Relaxed structures: NiAl3 with Sn on 10 of 24 Al sites

The cell and atoms relaxed within their starting symmetry. The learned potential PET-MAD chose the sites of any additives.

The crystal (Al14Ni8Sn10), relaxed in r2SCAN:
{"group": "P-1", "cell": {"a": 8.489, "b": 8.556, "c": 9.186, "alpha": 110.84, "beta": 110.57, "gamma": 101.84}, "sites": [["Al", "2i", 0.0254, 0.8742, 0.0571], ["Al", "2i", 0.1142, 0.8049, 0.5554], ["Al", "2i", 0.1722, 0.5127, 0.0486], ["Al", "2i", 0.2285, 0.0761, 0.4435], ["Al", "2i", 0.2613, 0.4354, 0.5564], ["Al", "2i", 0.3717, 0.7161, 0.4543], ["Al", "2i", 0.4365, 0.615, 0.9413], ["Ni", "2i", 0.0547, 0.1871, 0.2575], ["Ni", "2i", 0.095, 0.7364, 0.2519], ["Ni", "2i", 0.4033, 0.7723, 0.7447], ["Ni", "2i", 0.4921, 0.3563, 0.7543], ["Sn", "2i", 0.0637, 0.5592, 0.7374], ["Sn", "2i", 0.1913, 0.1961, 0.7502], ["Sn", "2i", 0.3004, 0.9877, 0.9427], ["Sn", "2i", 0.3431, 0.35, 0.2566], ["Sn", "2i", 0.412, 0.917, 0.2597]]}
